Relaxed structures from a DFT study of Se at the Σ5 (310)[001] symmetric tilt grain boundary in fcc Cu

They can include metastable forms and reference structures, such as a clean host or a free molecule. Learned potentials proposed many of the starting structures, and made any amorphous part.

A slab (Cu159Se), relaxed in r2SCAN with the first 24 atoms held:
160
Lattice="7.1513 5.6536 0 -7.1513 5.6536 0 0 0 35.08" pbc="T T F"
Cu -0.896 1.426 16.55
Cu -4.472 7.081 16.55
Cu -0.896 7.08 16.55
Cu 2.679 7.08 16.55
Cu -2.684 3.153 16.962
Cu 0.891 3.153 16.962
Cu -2.684 8.807 16.962
Cu 0.891 8.807 16.962
Cu 0.891 0.918 18.105
Cu -4.472 4.739 18.09
Cu -0.896 4.739 18.09
Cu 2.679 4.74 18.09
Cu -2.684 6.572 18.105
Cu 0.891 6.572 18.105
Cu 4.467 6.572 18.105
Cu -0.896 10.393 18.09
Cu -2.684 3.146 19.253
Cu 0.891 3.147 19.253
Cu -2.684 8.8 19.253
Cu 0.891 8.8 19.253
Cu -0.896 1.416 19.671
Cu -4.472 7.071 19.671
Cu -0.896 7.07 19.671
Cu 2.679 7.07 19.671
Cu -4.465 4.875 6.496
Cu -0.89 4.874 6.497
Cu 2.685 4.875 6.495
Cu -0.89 10.528 6.496
Cu 0.898 0.874 7
Cu -2.677 6.528 7
Cu 0.898 6.528 7
Cu 4.473 6.528 6.999
Cu -0.89 2.561 7.477
Cu 2.686 2.562 7.476
Cu -0.89 8.215 7.476
Cu 2.686 8.215 7.476
Cu -2.678 4.228 8.012
Cu 0.899 4.228 8.012
Cu 4.473 4.228 8.011
Cu 0.898 9.881 8.011
Cu -4.466 5.982 8.635
Cu -0.89 5.982 8.636
Cu 2.685 5.982 8.634
Cu 6.261 5.982 8.634
Cu 0.897 2.028 9.192
Cu -2.679 7.682 9.193
Cu 0.897 7.682 9.193
Cu 4.472 7.682 9.192
Cu -4.468 3.711 9.75
Cu -0.892 3.711 9.75
Cu -0.892 9.364 9.749
Cu 2.684 3.711 9.75
Cu -6.255 5.393 10.311
Cu -2.68 5.393 10.312
Cu 0.896 5.393 10.312
Cu 4.471 5.394 10.311
Cu -0.892 1.437 10.883
Cu -4.467 7.091 10.883
Cu -0.892 7.091 10.883
Cu 2.683 7.09 10.882
Cu -2.681 3.133 11.453
Cu 0.896 3.133 11.453
Cu -2.68 8.787 11.454
Cu 0.895 8.787 11.454
Cu -4.468 4.828 12.018
Cu -0.892 4.828 12.017
Cu 2.684 4.828 12.018
Cu -0.892 10.481 12.016
Cu 0.895 0.863 12.578
Cu -2.681 6.517 12.578
Cu 0.895 6.516 12.577
Cu 4.47 6.516 12.577
Cu -0.894 2.563 13.143
Cu 2.682 2.563 13.144
Cu -0.894 8.216 13.145
Cu 2.682 8.216 13.143
Cu -2.682 4.261 13.718
Cu 0.893 4.262 13.718
Cu 4.469 4.262 13.719
Cu 0.893 9.915 13.719
Cu -4.471 5.955 14.285
Cu -0.896 5.954 14.285
Cu 2.68 5.955 14.285
Cu 6.255 5.955 14.283
Cu 0.892 1.978 14.824
Cu -2.683 7.631 14.825
Cu 0.892 7.631 14.824
Cu 4.467 7.631 14.824
Cu -4.472 3.717 15.402
Cu -0.897 3.716 15.402
Cu 2.679 3.718 15.403
Cu -0.896 9.371 15.403
Cu -6.259 5.379 16.005
Cu -2.683 5.379 16.006
Cu 0.891 5.378 16.007
Cu 4.468 5.379 16.006
Cu -6.263 5.375 20.202
Cu -2.687 5.373 20.2
Cu 0.894 5.372 20.201
Cu 4.47 5.374 20.202
Cu -4.471 3.713 20.801
Cu -0.897 3.715 20.8
Cu 2.68 3.712 20.803
Cu -0.895 9.364 20.807
Cu 0.89 1.971 21.393
Cu -2.683 7.623 21.392
Cu 0.893 7.622 21.393
Cu 4.47 7.624 21.394
Cu -4.474 5.945 21.932
Cu -0.894 5.947 21.928
Cu 2.684 5.945 21.933
Cu 6.257 5.944 21.945
Cu -2.684 4.256 22.489
Cu 0.895 4.256 22.486
Cu 4.47 4.255 22.485
Cu 0.894 9.906 22.485
Cu -0.894 2.562 23.064
Cu 2.682 2.56 23.064
Cu -0.894 8.213 23.071
Cu 2.681 8.214 23.065
Cu 0.9 0.861 23.645
Cu -2.685 6.511 23.633
Cu 0.896 6.513 23.633
Cu 4.463 6.515 23.643
Cu -4.472 4.819 24.193
Cu -0.895 4.822 24.187
Cu 2.683 4.819 24.193
Cu -0.894 10.471 24.202
Cu -2.685 3.13 24.76
Cu 0.897 3.13 24.761
Cu -2.681 8.772 24.763
Cu 0.892 8.773 24.764
Cu -0.892 1.455 25.323
Cu -4.462 7.094 25.342
Cu -0.894 7.08 25.325
Cu 2.674 7.095 25.342
Cu -6.267 5.398 25.895
Cu -2.686 5.412 25.889
Cu 0.898 5.413 25.888
Cu 4.48 5.397 25.895
Cu -4.483 3.708 26.446
Cu -0.894 3.746 26.444
Cu 2.697 3.708 26.446
Cu -0.893 9.344 26.437
Cu 0.886 1.966 27.044
Cu 4.481 7.62 27.044
Cu -2.701 7.592 27.086
Cu 0.914 7.591 27.085
Cu -4.513 5.924 27.607
Cu 2.726 5.924 27.605
Cu -0.893 5.952 27.648
Cu 6.259 5.983 27.574
Cu 4.487 4.24 28.111
Cu -2.688 4.272 28.069
Cu 0.903 4.273 28.069
Cu 0.878 9.893 28.11
Cu -0.892 2.629 28.576
Cu 2.616 2.597 28.582
Cu 2.749 8.249 28.58
Se -0.894 8.25 28.795
